Relaxed structures from a DFT study of an adlayer of CO on Ir(111)

They can include metastable forms and reference structures, such as a clean host or a free molecule. Learned potentials proposed many of the starting structures, and made any amorphous part.

A slab (C14Ir96O14), relaxed in rev-vdW-DF2 with the first 64 atoms held:
124
Lattice="10.9144 0 0 -5.4572 9.4522 0 0 0 27.5" pbc="T T F"
Ir 1.364 0.788 6
Ir 4.093 0.788 6
Ir 6.822 0.788 6
Ir 9.55 0.788 6
Ir 0 3.151 6
Ir 2.729 3.151 6
Ir 5.457 3.151 6
Ir 8.186 3.151 6
Ir -1.364 5.514 6
Ir 1.364 5.514 6
Ir 4.093 5.514 6
Ir 6.822 5.514 6
Ir -2.729 7.877 6
Ir 0 7.877 6
Ir 2.729 7.877 6
Ir 5.457 7.877 6
Ir 0 0 8.228
Ir 2.729 0 8.228
Ir 5.457 0 8.228
Ir 8.186 0 8.228
Ir -1.364 2.363 8.228
Ir 1.364 2.363 8.228
Ir 4.093 2.363 8.228
Ir 6.822 2.363 8.228
Ir -2.729 4.726 8.228
Ir 0 4.726 8.228
Ir 2.729 4.726 8.228
Ir 5.457 4.726 8.228
Ir -4.093 7.089 8.228
Ir -1.364 7.089 8.228
Ir 1.364 7.089 8.228
Ir 4.093 7.089 8.228
Ir 0 1.575 10.456
Ir 2.729 1.575 10.456
Ir 5.457 1.575 10.456
Ir 8.186 1.575 10.456
Ir -1.364 3.938 10.456
Ir 1.364 3.938 10.456
Ir 4.093 3.938 10.456
Ir 6.822 3.938 10.456
Ir -2.729 6.301 10.456
Ir 0 6.301 10.456
Ir 2.729 6.301 10.456
Ir 5.457 6.301 10.456
Ir -4.093 8.665 10.456
Ir -1.364 8.665 10.456
Ir 1.364 8.665 10.456
Ir 4.093 8.665 10.456
Ir 1.364 0.788 12.684
Ir 4.093 0.788 12.684
Ir 6.822 0.788 12.684
Ir 9.55 0.788 12.684
Ir 0 3.151 12.684
Ir 2.729 3.151 12.684
Ir 5.457 3.151 12.684
Ir 8.186 3.151 12.684
Ir -1.364 5.514 12.684
Ir 1.364 5.514 12.684
Ir 4.093 5.514 12.684
Ir 6.822 5.514 12.684
Ir -2.729 7.877 12.684
Ir 0 7.877 12.684
Ir 2.729 7.877 12.684
Ir 5.457 7.877 12.684
Ir 2.732 0.001 14.913
Ir -1.359 2.367 14.888
Ir 1.359 2.36 14.911
Ir 4.093 2.358 14.887
Ir 6.83 2.357 14.884
Ir -2.727 4.733 14.91
Ir 0.002 4.724 14.915
Ir 2.73 4.726 14.888
Ir 5.462 4.727 14.888
Ir -1.361 7.087 14.909
Ir 1.367 7.09 14.915
Ir 4.094 7.095 14.911
Ir 6.822 7.085 14.914
Ir -5.447 9.446 14.907
Ir -0.006 9.448 14.91
Ir 2.729 9.445 14.888
Ir 8.19 1.573 17.019
Ir 4.107 3.93 17.018
Ir -0.018 1.574 17.225
Ir 2.752 1.596 17.242
Ir 5.477 1.595 17.238
Ir -1.371 3.908 17.243
Ir 1.396 3.931 17.222
Ir 6.817 3.91 17.237
Ir -2.726 6.29 17.207
Ir 0.013 6.296 17.202
Ir 2.751 6.279 17.222
Ir 5.452 6.267 17.243
Ir -4.091 8.662 17.201
Ir -1.354 8.668 17.207
Ir 1.387 8.69 17.244
Ir 4.085 8.68 17.225
C -0.065 1.567 19.075
C 5.487 1.65 19.086
C 2.787 1.652 19.088
C -1.4 3.848 19.09
C 1.455 3.931 19.072
C 6.816 3.85 19.085
C 2.776 6.244 19.072
C 5.418 6.172 19.088
C -2.725 6.275 19.058
C 0.024 6.3 19.054
C -4.096 8.654 19.053
C -1.342 8.677 19.059
C 4.072 8.709 19.075
C 1.427 8.783 19.089
O -0.069 1.564 20.228
O 2.799 1.666 20.242
O 5.479 1.66 20.239
O -1.406 3.83 20.243
O 6.832 3.836 20.238
O 1.463 3.932 20.225
O 5.41 6.122 20.241
O 2.776 6.249 20.225
O -2.728 6.265 20.211
O 0.034 6.303 20.207
O -4.097 8.646 20.206
O -1.336 8.685 20.211
O 4.077 8.702 20.228
O 1.442 8.829 20.242

A slab (C16Ir96O16), relaxed in rev-vdW-DF2 with the first 64 atoms held:
128
Lattice="10.9144 0 0 -5.4572 9.4522 0 0 0 27.5" pbc="T T F"
Ir 1.364 0.788 6
Ir 4.093 0.788 6
Ir 6.822 0.788 6
Ir 9.55 0.788 6
Ir 0 3.151 6
Ir 2.729 3.151 6
Ir 5.457 3.151 6
Ir 8.186 3.151 6
Ir -1.364 5.514 6
Ir 1.364 5.514 6
Ir 4.093 5.514 6
Ir 6.822 5.514 6
Ir -2.729 7.877 6
Ir 0 7.877 6
Ir 2.729 7.877 6
Ir 5.457 7.877 6
Ir 0 0 8.228
Ir 2.729 0 8.228
Ir 5.457 0 8.228
Ir 8.186 0 8.228
Ir -1.364 2.363 8.228
Ir 1.364 2.363 8.228
Ir 4.093 2.363 8.228
Ir 6.822 2.363 8.228
Ir -2.729 4.726 8.228
Ir 0 4.726 8.228
Ir 2.729 4.726 8.228
Ir 5.457 4.726 8.228
Ir -4.093 7.089 8.228
Ir -1.364 7.089 8.228
Ir 1.364 7.089 8.228
Ir 4.093 7.089 8.228
Ir 0 1.575 10.456
Ir 2.729 1.575 10.456
Ir 5.457 1.575 10.456
Ir 8.186 1.575 10.456
Ir -1.364 3.938 10.456
Ir 1.364 3.938 10.456
Ir 4.093 3.938 10.456
Ir 6.822 3.938 10.456
Ir -2.729 6.301 10.456
Ir 0 6.301 10.456
Ir 2.729 6.301 10.456
Ir 5.457 6.301 10.456
Ir -4.093 8.665 10.456
Ir -1.364 8.665 10.456
Ir 1.364 8.665 10.456
Ir 4.093 8.665 10.456
Ir 1.364 0.788 12.684
Ir 4.093 0.788 12.684
Ir 6.822 0.788 12.684
Ir 9.55 0.788 12.684
Ir 0 3.151 12.684
Ir 2.729 3.151 12.684
Ir 5.457 3.151 12.684
Ir 8.186 3.151 12.684
Ir -1.364 5.514 12.684
Ir 1.364 5.514 12.684
Ir 4.093 5.514 12.684
Ir 6.822 5.514 12.684
Ir -2.729 7.877 12.684
Ir 0 7.877 12.684
Ir 2.729 7.877 12.684
Ir 5.457 7.877 12.684
Ir -1.364 2.362 14.903
Ir 1.365 2.362 14.903
Ir 4.093 2.362 14.903
Ir 6.822 2.362 14.903
Ir -2.728 4.725 14.903
Ir 0 4.725 14.903
Ir 2.729 4.725 14.903
Ir 5.457 4.725 14.903
Ir -4.093 7.088 14.903
Ir -1.364 7.088 14.903
Ir 1.365 7.088 14.903
Ir 4.093 7.088 14.903
Ir -5.457 9.451 14.903
Ir -2.728 9.451 14.903
Ir 0 9.451 14.903
Ir 2.729 9.451 14.903
Ir 0.004 1.571 17.21
Ir 2.733 1.571 17.209
Ir 5.461 1.571 17.21
Ir 8.19 1.571 17.208
Ir -1.36 3.934 17.21
Ir 1.368 3.934 17.209
Ir 4.097 3.934 17.209
Ir 6.826 3.934 17.21
Ir -2.725 6.297 17.21
Ir 0.004 6.297 17.209
Ir 2.733 6.297 17.21
Ir 5.461 6.297 17.209
Ir -4.089 8.66 17.209
Ir -1.36 8.66 17.21
Ir 1.368 8.66 17.209
Ir 4.097 8.66 17.21
C -0.001 1.575 19.06
C 2.728 1.575 19.059
C 5.456 1.574 19.061
C 8.185 1.574 19.059
C -1.365 3.938 19.061
C 1.363 3.938 19.06
C 4.092 3.938 19.06
C 6.821 3.938 19.06
C -2.73 6.301 19.06
C -0.001 6.301 19.059
C 2.728 6.301 19.06
C 5.456 6.301 19.059
C -4.094 8.664 19.06
C -1.365 8.664 19.06
C 1.363 8.664 19.06
C 4.092 8.664 19.061
O -0.005 1.577 20.213
O 2.724 1.577 20.212
O 5.452 1.577 20.213
O 8.181 1.577 20.211
O -1.369 3.94 20.213
O 1.359 3.94 20.213
O 4.088 3.94 20.212
O 6.816 3.94 20.213
O -2.734 6.303 20.213
O -0.005 6.303 20.212
O 2.724 6.303 20.213
O 5.452 6.303 20.212
O -4.098 8.666 20.212
O -1.369 8.666 20.213
O 1.359 8.666 20.213
O 4.088 8.666 20.213

A slab (C16Ir96O16), relaxed in rev-vdW-DF2 with the first 64 atoms held:
128
Lattice="10.9144 0 0 -5.4572 9.4522 0 0 0 27.5" pbc="T T F"
Ir 1.364 0.788 6
Ir 4.093 0.788 6
Ir 6.822 0.788 6
Ir 9.55 0.788 6
Ir 0 3.151 6
Ir 2.729 3.151 6
Ir 5.457 3.151 6
Ir 8.186 3.151 6
Ir -1.364 5.514 6
Ir 1.364 5.514 6
Ir 4.093 5.514 6
Ir 6.822 5.514 6
Ir -2.729 7.877 6
Ir 0 7.877 6
Ir 2.729 7.877 6
Ir 5.457 7.877 6
Ir 0 0 8.228
Ir 2.729 0 8.228
Ir 5.457 0 8.228
Ir 8.186 0 8.228
Ir -1.364 2.363 8.228
Ir 1.364 2.363 8.228
Ir 4.093 2.363 8.228
Ir 6.822 2.363 8.228
Ir -2.729 4.726 8.228
Ir 0 4.726 8.228
Ir 2.729 4.726 8.228
Ir 5.457 4.726 8.228
Ir -4.093 7.089 8.228
Ir -1.364 7.089 8.228
Ir 1.364 7.089 8.228
Ir 4.093 7.089 8.228
Ir 0 1.575 10.456
Ir 2.729 1.575 10.456
Ir 5.457 1.575 10.456
Ir 8.186 1.575 10.456
Ir -1.364 3.938 10.456
Ir 1.364 3.938 10.456
Ir 4.093 3.938 10.456
Ir 6.822 3.938 10.456
Ir -2.729 6.301 10.456
Ir 0 6.301 10.456
Ir 2.729 6.301 10.456
Ir 5.457 6.301 10.456
Ir -4.093 8.665 10.456
Ir -1.364 8.665 10.456
Ir 1.364 8.665 10.456
Ir 4.093 8.665 10.456
Ir 1.364 0.788 12.684
Ir 4.093 0.788 12.684
Ir 6.822 0.788 12.684
Ir 9.55 0.788 12.684
Ir 0 3.151 12.684
Ir 2.729 3.151 12.684
Ir 5.457 3.151 12.684
Ir 8.186 3.151 12.684
Ir -1.364 5.514 12.684
Ir 1.364 5.514 12.684
Ir 4.093 5.514 12.684
Ir 6.822 5.514 12.684
Ir -2.729 7.877 12.684
Ir 0 7.877 12.684
Ir 2.729 7.877 12.684
Ir 5.457 7.877 12.684
Ir -0.001 0.01 14.902
Ir 2.729 0.012 14.908
Ir 8.192 0.009 14.905
Ir -1.365 2.373 14.902
Ir 1.364 2.376 14.908
Ir 4.093 2.353 14.888
Ir 6.827 2.372 14.905
Ir -2.729 4.736 14.902
Ir 0 4.738 14.908
Ir 2.729 4.716 14.888
Ir 5.463 4.735 14.904
Ir -4.094 7.099 14.902
Ir -1.364 7.102 14.908
Ir 1.364 7.079 14.888
Ir 4.099 7.097 14.905
Ir 0 9.442 14.888
Ir 5.513 1.539 17.183
Ir 0.003 1.614 17.206
Ir 2.717 1.602 17.226
Ir 4.148 3.902 17.183
Ir -1.361 3.977 17.206
Ir 1.353 3.965 17.226
Ir -2.726 6.34 17.206
Ir -0.011 6.328 17.226
Ir 2.784 6.265 17.182
Ir 1.419 8.628 17.182
Ir -4.09 8.703 17.206
Ir -1.376 8.691 17.226
Ir 8.207 1.626 17.255
Ir 6.843 3.989 17.255
Ir 5.478 6.353 17.254
Ir 4.114 8.716 17.254
C 6.267 0.259 18.716
C 4.904 2.621 18.716
C 3.539 4.984 18.717
C 2.175 7.347 18.716
C -0.077 1.77 19.051
C 2.586 1.781 19.072
C 8.141 1.831 19.098
C -1.442 4.133 19.051
C 1.221 4.144 19.073
C 6.776 4.194 19.099
C -2.806 6.496 19.051
C -0.143 6.507 19.072
C 5.412 6.557 19.097
C -4.17 8.859 19.051
C -1.507 8.87 19.073
C 4.048 8.92 19.098
O 6.267 0.232 19.891
O 4.902 2.595 19.891
O 3.538 4.958 19.891
O 2.173 7.321 19.891
O -0.145 1.897 20.193
O 2.487 1.923 20.209
O 8.067 1.984 20.236
O -1.509 4.26 20.193
O 1.122 4.286 20.21
O 6.703 4.348 20.236
O -2.873 6.623 20.193
O -0.242 6.649 20.209
O 5.338 6.71 20.235
O -4.237 8.986 20.193
O -1.607 9.012 20.21
O 3.974 9.073 20.235

A slab (C19Ir96O19), relaxed in rev-vdW-DF2 with the first 64 atoms held:
134
Lattice="10.9144 0 0 -5.4572 9.4522 0 0 0 27.5" pbc="T T F"
Ir 1.364 0.788 6
Ir 4.093 0.788 6
Ir 6.822 0.788 6
Ir 9.55 0.788 6
Ir 0 3.151 6
Ir 2.729 3.151 6
Ir 5.457 3.151 6
Ir 8.186 3.151 6
Ir -1.364 5.514 6
Ir 1.364 5.514 6
Ir 4.093 5.514 6
Ir 6.822 5.514 6
Ir -2.729 7.877 6
Ir 0 7.877 6
Ir 2.729 7.877 6
Ir 5.457 7.877 6
Ir 0 0 8.228
Ir 2.729 0 8.228
Ir 5.457 0 8.228
Ir 8.186 0 8.228
Ir -1.364 2.363 8.228
Ir 1.364 2.363 8.228
Ir 4.093 2.363 8.228
Ir 6.822 2.363 8.228
Ir -2.729 4.726 8.228
Ir 0 4.726 8.228
Ir 2.729 4.726 8.228
Ir 5.457 4.726 8.228
Ir -4.093 7.089 8.228
Ir -1.364 7.089 8.228
Ir 1.364 7.089 8.228
Ir 4.093 7.089 8.228
Ir 0 1.575 10.456
Ir 2.729 1.575 10.456
Ir 5.457 1.575 10.456
Ir 8.186 1.575 10.456
Ir -1.364 3.938 10.456
Ir 1.364 3.938 10.456
Ir 4.093 3.938 10.456
Ir 6.822 3.938 10.456
Ir -2.729 6.301 10.456
Ir 0 6.301 10.456
Ir 2.729 6.301 10.456
Ir 5.457 6.301 10.456
Ir -4.093 8.665 10.456
Ir -1.364 8.665 10.456
Ir 1.364 8.665 10.456
Ir 4.093 8.665 10.456
Ir 1.364 0.788 12.684
Ir 4.093 0.788 12.684
Ir 6.822 0.788 12.684
Ir 9.55 0.788 12.684
Ir 0 3.151 12.684
Ir 2.729 3.151 12.684
Ir 5.457 3.151 12.684
Ir 8.186 3.151 12.684
Ir -1.364 5.514 12.684
Ir 1.364 5.514 12.684
Ir 4.093 5.514 12.684
Ir 6.822 5.514 12.684
Ir -2.729 7.877 12.684
Ir 0 7.877 12.684
Ir 2.729 7.877 12.684
Ir 5.457 7.877 12.684
Ir 0.007 0.003 14.879
Ir 5.455 0.005 14.908
Ir 8.162 0 14.905
Ir -1.355 2.365 14.889
Ir 1.367 2.357 14.898
Ir 6.816 2.367 14.892
Ir -2.717 4.721 14.913
Ir 0.006 4.713 14.883
Ir 2.73 4.729 14.943
Ir 5.455 4.723 14.906
Ir -1.373 7.099 14.884
Ir 1.368 7.084 14.883
Ir 4.094 7.076 14.884
Ir 6.822 7.08 14.899
Ir -2.725 9.445 14.878
Ir 4.115 2.379 14.96
Ir 0.039 6.273 17.127
Ir 4.128 8.654 17.106
Ir 2.704 1.515 17.174
Ir 8.187 1.595 17.176
Ir 5.463 6.264 17.231
Ir -1.338 8.672 17.229
Ir -0.038 1.57 17.259
Ir -1.31 3.926 17.258
Ir 1.39 3.87 17.293
Ir 6.841 3.95 17.258
Ir -2.676 6.31 17.289
Ir 2.777 6.315 17.313
Ir -4.11 8.634 17.278
Ir 1.366 8.618 17.266
Ir 5.468 1.53 17.362
Ir 4.076 3.921 17.482
C 8.357 0.011 18.525
C 1.204 5.537 18.605
C 1.83 0.568 18.713
C 3.768 2.068 18.722
C 7.734 5.012 18.741
C -1.112 6.467 18.711
C 5.218 8.508 18.722
C -3.389 7.509 18.78
C 8.105 2.388 18.893
C 5.821 3.568 18.853
C 0.977 8.15 19.046
C 5.94 1.149 19.143
C -0.373 1.534 19.105
C 1.435 3.226 19.056
C -0.977 3.995 19.104
C 5.488 6.12 19.105
C 3.128 6.846 19.08
C -1.379 8.889 19.099
C 3.638 4.42 19.248
O 8.394 0.029 19.717
O 1.171 5.539 19.797
O 1.8 0.559 19.886
O 3.775 2.03 19.903
O 7.777 5.002 19.913
O -1.121 6.492 19.88
O -3.395 7.505 19.948
O 5.244 8.522 19.888
O 8.073 2.538 20.033
O 5.798 3.515 20.021
O -0.547 1.507 20.236
O 1.496 3.006 20.178
O -0.823 4.046 20.238
O 5.525 6.028 20.246
O 3.225 7.074 20.197
O 0.886 7.954 20.169
O -1.403 9 20.238
O 6.111 1.025 20.267
O 3.461 4.535 20.371

A slab (C19Ir96O19), relaxed in rev-vdW-DF2 with the first 64 atoms held:
134
Lattice="10.9144 0 0 -5.4572 9.4522 0 0 0 27.5" pbc="T T F"
Ir 1.364 0.788 6
Ir 4.093 0.788 6
Ir 6.822 0.788 6
Ir 9.55 0.788 6
Ir 0 3.151 6
Ir 2.729 3.151 6
Ir 5.457 3.151 6
Ir 8.186 3.151 6
Ir -1.364 5.514 6
Ir 1.364 5.514 6
Ir 4.093 5.514 6
Ir 6.822 5.514 6
Ir -2.729 7.877 6
Ir 0 7.877 6
Ir 2.729 7.877 6
Ir 5.457 7.877 6
Ir 0 0 8.228
Ir 2.729 0 8.228
Ir 5.457 0 8.228
Ir 8.186 0 8.228
Ir -1.364 2.363 8.228
Ir 1.364 2.363 8.228
Ir 4.093 2.363 8.228
Ir 6.822 2.363 8.228
Ir -2.729 4.726 8.228
Ir 0 4.726 8.228
Ir 2.729 4.726 8.228
Ir 5.457 4.726 8.228
Ir -4.093 7.089 8.228
Ir -1.364 7.089 8.228
Ir 1.364 7.089 8.228
Ir 4.093 7.089 8.228
Ir 0 1.575 10.456
Ir 2.729 1.575 10.456
Ir 5.457 1.575 10.456
Ir 8.186 1.575 10.456
Ir -1.364 3.938 10.456
Ir 1.364 3.938 10.456
Ir 4.093 3.938 10.456
Ir 6.822 3.938 10.456
Ir -2.729 6.301 10.456
Ir 0 6.301 10.456
Ir 2.729 6.301 10.456
Ir 5.457 6.301 10.456
Ir -4.093 8.665 10.456
Ir -1.364 8.665 10.456
Ir 1.364 8.665 10.456
Ir 4.093 8.665 10.456
Ir 1.364 0.788 12.684
Ir 4.093 0.788 12.684
Ir 6.822 0.788 12.684
Ir 9.55 0.788 12.684
Ir 0 3.151 12.684
Ir 2.729 3.151 12.684
Ir 5.457 3.151 12.684
Ir 8.186 3.151 12.684
Ir -1.364 5.514 12.684
Ir 1.364 5.514 12.684
Ir 4.093 5.514 12.684
Ir 6.822 5.514 12.684
Ir -2.729 7.877 12.684
Ir 0 7.877 12.684
Ir 2.729 7.877 12.684
Ir 5.457 7.877 12.684
Ir 2.733 0.005 14.887
Ir 5.46 0.006 14.885
Ir -1.358 2.351 14.912
Ir 1.373 2.364 14.913
Ir 4.103 2.368 14.913
Ir 6.831 2.357 14.886
Ir -2.719 4.72 14.89
Ir 0.004 4.716 14.91
Ir 2.724 4.726 14.913
Ir 5.449 4.742 14.9
Ir -4.088 7.086 14.89
Ir -1.371 7.069 14.902
Ir 1.358 7.087 14.916
Ir 4.088 7.084 14.887
Ir 2.727 9.446 14.886
Ir -5.434 9.451 14.898
Ir 8.201 1.499 17.239
Ir 5.527 1.612 17.242
Ir 6.852 3.931 17.158
Ir -2.769 6.267 17.242
Ir 5.478 6.353 17.222
Ir -4.035 8.618 17.212
Ir 4.096 8.645 17.168
Ir -1.357 8.671 17.161
Ir 1.315 8.693 17.237
Ir 0.082 1.503 17.331
Ir 2.821 1.611 17.333
Ir -1.357 3.831 17.331
Ir 1.377 3.932 17.258
Ir 4.129 4.027 17.326
Ir -0.072 6.269 17.328
Ir 2.661 6.346 17.334
C 10.445 0.032 18.717
C 3.858 0.394 18.723
C 7.993 3.555 18.721
C 5.675 4.29 18.711
C -1.093 7.476 18.712
C 3.209 7.837 18.727
C 1.544 1.458 18.832
C -0.658 2.568 18.829
C 3.575 2.848 18.82
C -0.84 5.024 18.821
C 3.433 5.309 18.829
C 1.21 6.38 18.829
C 8.224 1.144 19.084
C 5.824 1.807 19.086
C -3.069 6.05 19.085
C 5.444 6.72 19.066
C -3.697 8.469 19.055
C 0.997 8.845 19.082
C 1.378 3.931 19.157
O 3.907 0.415 19.893
O 7.982 3.501 19.891
O 5.697 4.362 19.881
O -1.155 7.456 19.883
O 3.16 7.875 19.896
O 5.048 9.43 19.886
O 1.538 1.433 19.997
O -0.698 2.544 19.994
O 3.618 2.828 19.985
O -0.863 5.04 19.987
O 3.459 5.317 19.994
O 1.211 6.424 19.994
O 8.277 0.966 20.213
O 5.952 1.937 20.215
O -3.198 5.926 20.215
O 5.399 6.897 20.196
O -3.518 8.419 20.185
O 0.817 8.89 20.211
O 1.379 3.93 20.3

A slab (C19Ir96O19), relaxed in rev-vdW-DF2 with the first 64 atoms held:
134
Lattice="10.9144 0 0 -5.4572 9.4522 0 0 0 27.5" pbc="T T F"
Ir 1.364 0.788 6
Ir 4.093 0.788 6
Ir 6.822 0.788 6
Ir 9.55 0.788 6
Ir 0 3.151 6
Ir 2.729 3.151 6
Ir 5.457 3.151 6
Ir 8.186 3.151 6
Ir -1.364 5.514 6
Ir 1.364 5.514 6
Ir 4.093 5.514 6
Ir 6.822 5.514 6
Ir -2.729 7.877 6
Ir 0 7.877 6
Ir 2.729 7.877 6
Ir 5.457 7.877 6
Ir 0 0 8.228
Ir 2.729 0 8.228
Ir 5.457 0 8.228
Ir 8.186 0 8.228
Ir -1.364 2.363 8.228
Ir 1.364 2.363 8.228
Ir 4.093 2.363 8.228
Ir 6.822 2.363 8.228
Ir -2.729 4.726 8.228
Ir 0 4.726 8.228
Ir 2.729 4.726 8.228
Ir 5.457 4.726 8.228
Ir -4.093 7.089 8.228
Ir -1.364 7.089 8.228
Ir 1.364 7.089 8.228
Ir 4.093 7.089 8.228
Ir 0 1.575 10.456
Ir 2.729 1.575 10.456
Ir 5.457 1.575 10.456
Ir 8.186 1.575 10.456
Ir -1.364 3.938 10.456
Ir 1.364 3.938 10.456
Ir 4.093 3.938 10.456
Ir 6.822 3.938 10.456
Ir -2.729 6.301 10.456
Ir 0 6.301 10.456
Ir 2.729 6.301 10.456
Ir 5.457 6.301 10.456
Ir -4.093 8.665 10.456
Ir -1.364 8.665 10.456
Ir 1.364 8.665 10.456
Ir 4.093 8.665 10.456
Ir 1.364 0.788 12.684
Ir 4.093 0.788 12.684
Ir 6.822 0.788 12.684
Ir 9.55 0.788 12.684
Ir 0 3.151 12.684
Ir 2.729 3.151 12.684
Ir 5.457 3.151 12.684
Ir 8.186 3.151 12.684
Ir -1.364 5.514 12.684
Ir 1.364 5.514 12.684
Ir 4.093 5.514 12.684
Ir 6.822 5.514 12.684
Ir -2.729 7.877 12.684
Ir 0 7.877 12.684
Ir 2.729 7.877 12.684
Ir 5.457 7.877 12.684
Ir 0.017 0 14.889
Ir 5.453 0.001 14.937
Ir 6.822 2.347 14.887
Ir 1.358 2.371 14.885
Ir 4.097 2.353 14.885
Ir 9.549 2.354 14.901
Ir -2.719 4.73 14.88
Ir 0.002 4.727 14.9
Ir 2.724 4.733 14.903
Ir 5.437 4.731 14.904
Ir -4.082 7.088 14.892
Ir -1.358 7.069 14.927
Ir 4.087 7.088 14.887
Ir -2.721 9.439 14.882
Ir 2.722 9.448 14.89
Ir 1.377 7.092 14.956
Ir 2.753 1.544 17.149
Ir 6.854 3.922 17.094
Ir 8.182 1.533 17.242
Ir 1.383 3.948 17.218
Ir 4.091 3.889 17.221
Ir 5.466 6.325 17.201
Ir -4.042 8.638 17.235
Ir 4.112 8.671 17.17
Ir 0.039 1.566 17.279
Ir 5.495 1.593 17.341
Ir -1.377 3.901 17.281
Ir -2.751 6.284 17.289
Ir 0.041 6.279 17.337
Ir -1.343 8.6 17.291
Ir 2.774 6.261 17.367
Ir 1.358 8.67 17.351
C 5.575 4.684 18.506
C 3.877 0.766 18.631
C 10.387 0.207 18.706
C 1.554 1.677 18.717
C 7.875 3.708 18.728
C 2.975 8.14 18.695
C -0.715 2.718 18.774
C -1.006 5.203 18.753
C 5.335 7.025 18.949
C 3.635 3.361 18.973
C 0.806 6.624 19.026
C -1.355 7.9 19.037
C 8.174 1.319 19.111
C 5.795 2.065 19.135
C 1.307 4.099 19.09
C -3.16 6.211 19.118
C -3.768 8.675 19.092
C 0.856 9.077 19.116
C 3.131 5.824 19.154
O 5.601 4.681 19.701
O 3.835 0.757 19.82
O 10.424 0.199 19.877
O 1.543 1.696 19.886
O -0.734 2.7 19.942
O 7.904 3.71 19.892
O -1.038 5.194 19.93
O 2.99 8.167 19.878
O 3.546 3.166 20.098
O 5.259 7.204 20.078
O 1.247 4.187 20.232
O -3.355 6.164 20.245
O 0.974 6.701 20.164
O -1.334 7.693 20.166
O -3.631 8.707 20.229
O 0.669 9.192 20.241
O 8.184 1.21 20.251
O 5.881 2.271 20.255
O 3.308 5.675 20.275

A slab (C19Ir96O19), relaxed in rev-vdW-DF2 with the first 64 atoms held:
134
Lattice="10.9144 0 0 -5.4572 9.4522 0 0 0 27.5" pbc="T T F"
Ir 1.364 0.788 6
Ir 4.093 0.788 6
Ir 6.822 0.788 6
Ir 9.55 0.788 6
Ir 0 3.151 6
Ir 2.729 3.151 6
Ir 5.457 3.151 6
Ir 8.186 3.151 6
Ir -1.364 5.514 6
Ir 1.364 5.514 6
Ir 4.093 5.514 6
Ir 6.822 5.514 6
Ir -2.729 7.877 6
Ir 0 7.877 6
Ir 2.729 7.877 6
Ir 5.457 7.877 6
Ir 0 0 8.228
Ir 2.729 0 8.228
Ir 5.457 0 8.228
Ir 8.186 0 8.228
Ir -1.364 2.363 8.228
Ir 1.364 2.363 8.228
Ir 4.093 2.363 8.228
Ir 6.822 2.363 8.228
Ir -2.729 4.726 8.228
Ir 0 4.726 8.228
Ir 2.729 4.726 8.228
Ir 5.457 4.726 8.228
Ir -4.093 7.089 8.228
Ir -1.364 7.089 8.228
Ir 1.364 7.089 8.228
Ir 4.093 7.089 8.228
Ir 0 1.575 10.456
Ir 2.729 1.575 10.456
Ir 5.457 1.575 10.456
Ir 8.186 1.575 10.456
Ir -1.364 3.938 10.456
Ir 1.364 3.938 10.456
Ir 4.093 3.938 10.456
Ir 6.822 3.938 10.456
Ir -2.729 6.301 10.456
Ir 0 6.301 10.456
Ir 2.729 6.301 10.456
Ir 5.457 6.301 10.456
Ir -4.093 8.665 10.456
Ir -1.364 8.665 10.456
Ir 1.364 8.665 10.456
Ir 4.093 8.665 10.456
Ir 1.364 0.788 12.684
Ir 4.093 0.788 12.684
Ir 6.822 0.788 12.684
Ir 9.55 0.788 12.684
Ir 0 3.151 12.684
Ir 2.729 3.151 12.684
Ir 5.457 3.151 12.684
Ir 8.186 3.151 12.684
Ir -1.364 5.514 12.684
Ir 1.364 5.514 12.684
Ir 4.093 5.514 12.684
Ir 6.822 5.514 12.684
Ir -2.729 7.877 12.684
Ir 0 7.877 12.684
Ir 2.729 7.877 12.684
Ir 5.457 7.877 12.684
Ir -1.335 2.357 14.879
Ir 1.374 2.363 14.876
Ir 4.095 2.363 14.863
Ir 6.809 2.368 14.877
Ir 5.453 4.748 14.906
Ir 8.175 4.739 14.881
Ir 0.023 4.75 14.897
Ir 2.728 4.756 14.907
Ir -1.338 7.083 14.945
Ir 1.39 7.086 14.932
Ir 6.82 7.08 14.903
Ir -2.732 9.422 14.889
Ir 0.005 9.445 14.923
Ir 2.737 9.429 14.873
Ir 5.456 9.433 14.896
Ir 4.088 7.079 14.974
Ir 2.722 1.558 17.115
Ir 8.149 1.583 17.061
Ir 4.042 3.914 17.105
Ir -1.369 3.98 17.081
Ir 0.019 1.573 17.225
Ir 6.793 3.922 17.206
Ir 1.355 3.961 17.204
Ir -4.176 8.59 17.174
Ir 4.05 8.696 17.216
Ir 5.422 1.621 17.258
Ir -2.786 6.268 17.312
Ir -1.38 8.642 17.299
Ir 1.386 8.676 17.286
Ir 0.187 6.323 17.391
Ir 5.08 6.31 17.689
C 9.386 2.43 18.479
C 2.84 3.033 18.536
C 3.182 0.485 18.707
C 7.455 0.685 18.665
C -1.754 4.959 18.714
C 4.694 4.609 18.803
C 6.776 6.009 18.806
C -2.054 7.413 18.783
C 0.034 8.726 18.756
C 0.643 1.459 18.994
C 7.027 3.542 19.032
C 0.738 4.025 18.962
C -4.299 8.484 19.043
C 4.169 9.124 19.029
C 5.238 1.825 19.117
Ir 2.482 6.761 19.065
C 0.398 6.388 19.348
C 4.415 6.809 19.617
O 9.381 2.424 19.668
O 2.841 3.019 19.728
O 7.447 0.776 19.839
O 3.15 0.481 19.875
O -1.803 4.913 19.875
O -2.058 7.436 19.948
O 0.004 8.811 19.93
O 4.789 4.389 19.957
O 6.894 5.896 19.968
O 0.866 1.488 20.115
O 0.482 3.925 20.076
O 4.266 9.407 20.141
O 7.155 3.352 20.151
O -4.307 8.451 20.188
O 5.133 1.902 20.253
O 0.003 6.335 20.45
C 2.563 5.43 20.53
C 2.175 7.863 20.621
O 4.834 6.893 20.708
O 2.555 5.072 21.612
O 2.136 8.19 21.712
